Relaxed structures from a DFT study of these cases:
- bis(ethylcyclopentadienyl)ruthenium adsorbed on a full inhibitor layer of butylphosphonic acid (bound by BuPO3H2 + OH* → PC4H10O3* + H2O; 5.4 per nm²) on amorphous Al2O3 with 7.2 OH per nm²
- the reaction [C4H9O3P]H* + Ru(EtCp)2 → [C4H9O3P]Ru(EtCp)* + EtCpH (Ru(EtCp)2 = bis(ethylcyclopentadienyl)ruthenium) at a full inhibitor layer of butylphosphonic acid (bound by BuPO3H2 + OH* → PC4H10O3* + H2O; 5.4 per nm²) on amorphous Al2O3 with 7.2 OH per nm²
- the reaction O-H* + Ru(EtCp)2 → O-Ru(EtCp)* + EtCpH (Ru(EtCp)2 = bis(ethylcyclopentadienyl)ruthenium) at a full inhibitor layer of butylphosphonic acid (bound by BuPO3H2 + OH* → PC4H10O3* + H2O; 5.4 per nm²) on amorphous Al2O3 with 7.2 OH per nm²
- bis(ethylcyclopentadienyl)ruthenium adsorbed on a full inhibitor layer of butylphosphonic acid (bound by BuPO3H2 + OH* → PC4H10O3* + H2O; 5.4 per nm²), less one molecule per cell, on amorphous Al2O3 with 7.2 OH per nm²
- the reaction [C4H9O3P]H* + Ru(EtCp)2 → [C4H9O3P]Ru(EtCp)* + EtCpH (Ru(EtCp)2 = bis(ethylcyclopentadienyl)ruthenium) at a full inhibitor layer of butylphosphonic acid (bound by BuPO3H2 + OH* → PC4H10O3* + H2O; 5.4 per nm²), less one molecule per cell, on amorphous Al2O3 with 7.2 OH per nm²
- the reaction O-H* + Ru(EtCp)2 → O-Ru(EtCp)* + EtCpH (Ru(EtCp)2 = bis(ethylcyclopentadienyl)ruthenium) at a full inhibitor layer of butylphosphonic acid (bound by BuPO3H2 + OH* → PC4H10O3* + H2O; 5.4 per nm²), less one molecule per cell, on amorphous Al2O3 with 7.2 OH per nm²

They can include metastable forms and reference structures, such as a clean host or a free molecule. Learned potentials proposed many of the starting structures, and made any amorphous part.

A slab (Al36C27H67O71P5Ru), relaxed in r2SCAN+rVV10 with the first 52 atoms held:
207
Lattice="10.3634 0 0 -0.0736 10.699 0 0 0 35" pbc="T T F"
H 0.559 4.656 6
H 9.607 0.713 6.199
H 5.632 10.403 6.731
O 0.467 5.129 6.829
O 9.748 10.666 6.761
H 9.216 6.821 7.071
O 5.081 10.394 7.52
H 5.85 3.325 7.611
H 1.074 0.032 7.696
O 8.667 6.339 7.703
O 9.895 2.857 7.856
O 7.309 9.059 7.923
O 7.394 1.112 8.008
O 5.21 2.731 8.013
O 2.407 3.369 8.13
Al 9.449 4.684 8.081
Al 1.776 5.05 8.104
O 2.843 6.349 8.106
Al 8.641 10.293 8.097
O 1.708 0.529 8.281
Al 1.059 2.227 8.485
Al 5.694 1.061 8.626
O 7.882 4.029 8.639
O 9.609 8.793 8.656
Al 8.473 2.212 8.85
Al 5.698 9.097 8.78
Al 8.071 7.672 8.858
O 3.776 9.044 9.201
Al 3.864 3.176 9.336
O 0.419 4.942 9.326
O 9.387 0.712 9.424
Al 3.141 7.388 9.432
O 4.031 1.361 9.509
O 6.329 7.542 9.528
Al 2.936 10.63 9.5
O 5.972 10.427 9.972
Al 6.879 4.149 10.114
O 0.801 2.328 10.245
O 5.134 4.168 10.174
Al 10.305 8.272 10.16
O 1.593 7.613 10.329
O 9.011 7.104 10.36
O 7.605 2.534 10.503
O 2.728 4.054 10.619
Al 0.226 0.58 10.739
O 4.096 6.629 10.674
Al 0.954 4.024 10.781
O 1.936 10.629 10.955
O 7.274 5.504 11.122
Al 5.875 6.843 11.183
O 9.971 9.604 11.252
Al 4.009 4.947 11.604
Al 8.901 5.906 11.676
Al 5.822 10.247 11.699
O 10.035 4.483 11.919
Al 8.193 1.965 12.086
Al 2.017 7.267 12.081
O 6.218 8.513 12.18
O 9.845 1.363 12.278
O 4.36 0.202 12.376
O 7.128 0.556 12.54
O 2.467 5.595 12.535
O 0.32 7.483 12.646
O 4.539 3.456 12.658
O 5.27 5.889 12.651
Al 2.493 10.371 12.662
Al 10.067 9.175 12.9
O 2.774 8.559 13.057
Al 4.058 1.835 13.16
O 7.664 3.224 13.26
O 2.377 1.477 13.372
O 8.672 5.944 13.426
O 0.865 10.285 13.46
Al 5.986 3.543 13.764
Al 9.582 4.375 13.814
Al 6.992 8.56 13.805
O 8.717 8.644 13.838
Al 0.588 1.321 13.897
Al 6.811 0.807 14.288
O 5.433 1.889 14.327
Al 2.249 5.253 14.266
Al 9.891 7 14.288
Al 5.084 6.103 14.367
O 10.088 2.795 14.489
O 0.564 5.47 14.473
O 3.403 6.559 14.711
O 6.19 9.882 14.723
O 6.283 7.307 14.817
Al 2.639 8.184 14.963
O 2.844 3.827 15.118
O 5.74 4.657 15.076
O 0.854 8.114 15.099
O 8.123 1.144 15.292
O 3.4 9.852 15.282
H 2.75 10.528 15.568
O 0.73 0.629 15.676
H 6.695 7.031 15.674
O 8.902 4.506 15.751
Al 8.755 2.67 15.903
O 9.094 6.997 15.9
H 0.538 8.286 15.995
Al 5.047 9.894 16.065
H 8.524 10.595 16.35
O 2.953 1.722 16.499
P 3.138 3.269 16.53
P 8.63 5.76 16.641
H 3.855 1.295 16.795
O 2.782 7.812 16.843
H 5.718 1.407 16.89
O 7.186 3.12 16.901
O 7.144 5.921 16.916
O 5.153 0.634 17.006
P 0.022 0.669 17.014
O 4.544 3.428 17.025
O 9.169 10.273 17.045
Al 5.888 4.6 17.074
O 4.607 6.045 17.136
O 5.161 8.488 17.063
O 9.766 2.059 17.274
H 2.013 5.093 17.409
H 1.016 3.637 17.533
P 4.11 7.426 17.519
H 7.149 2.618 17.724
C 2.023 4.032 17.687
H 0.18 5.91 17.97
C 9.483 5.793 18.197
H 8.692 7.802 18.197
H 2.005 0.731 18.308
H 1.2 9.83 18.262
C 1.057 0.2 18.387
H 9.352 4.868 18.757
O 6.092 4.482 18.918
C 8.945 7.038 18.937
C 2.501 3.889 19.136
H 3.532 4.244 19.203
H 7.488 9.602 19.241
H 5.07 9.933 19.173
C 3.96 7.535 19.302
H 6.112 7.486 19.349
H 2.533 2.834 19.433
H 8.008 6.769 19.428
H 0.56 7.644 19.54
H 3.627 6.552 19.643
H 3.183 8.262 19.556
C 0.394 0.461 19.741
H 1.496 5.69 19.71
H 9.748 0.039 19.751
H 0.271 1.54 19.884
H 8.527 3.184 19.891
C 9.903 7.668 19.943
C 5.303 7.92 19.943
H 9.639 8.723 20.031
C 5.493 9.433 20.047
H 0.63 4.234 20.146
C 1.631 4.679 20.106
O 5.671 2.277 20.23
P 6.206 3.725 20.237
C 6.954 9.839 20.165
H 7.113 0.213 20.346
H 1.451 9.56 20.633
C 7.964 3.686 20.687
H 8.291 4.73 20.712
H 5.377 7.453 20.93
H 4.928 9.815 20.903
C 1.142 10.579 20.889
H 2.139 0.46 20.996
H 7.453 9.304 20.981
H 10.06 5.971 21.278
C 9.857 7.039 21.325
O 5.45 4.389 21.403
C 2.234 4.759 21.496
H 3.203 5.26 21.48
H 8.865 7.17 21.769
H 8.135 1.939 21.941
H 2.425 3.758 21.886
C 8.219 3.026 22.045
H 0.227 7.487 21.999
H 0.019 3.013 22.057
H 9.842 9.914 22.104
Ru 4.831 2.518 22.19
H 1.579 5.281 22.195
C 0.358 10.557 22.192
H 0.076 0.856 22.447
H 3.766 10.499 22.549
H 7.421 3.326 22.735
C 9.559 3.391 22.675
H 9.665 4.48 22.677
H 6.569 10.358 22.82
H 2.135 1.862 22.895
H 0.962 10.194 23.027
C 4.057 0.723 23.063
C 3.153 1.817 23.253
C 5.309 1.082 23.653
C 6.521 0.218 23.751
H 7.405 0.85 23.859
C 3.809 2.835 24.022
C 9.695 2.885 24.105
H 9.58 1.8 24.166
C 5.143 2.39 24.253
H 3.385 3.783 24.319
H 0.306 3.137 24.529
H 8.928 3.331 24.744
H 5.916 2.94 24.771
H 5.502 9.281 24.824
C 6.359 9.949 24.933
H 7.26 9.338 25.003
H 6.241 10.491 25.873
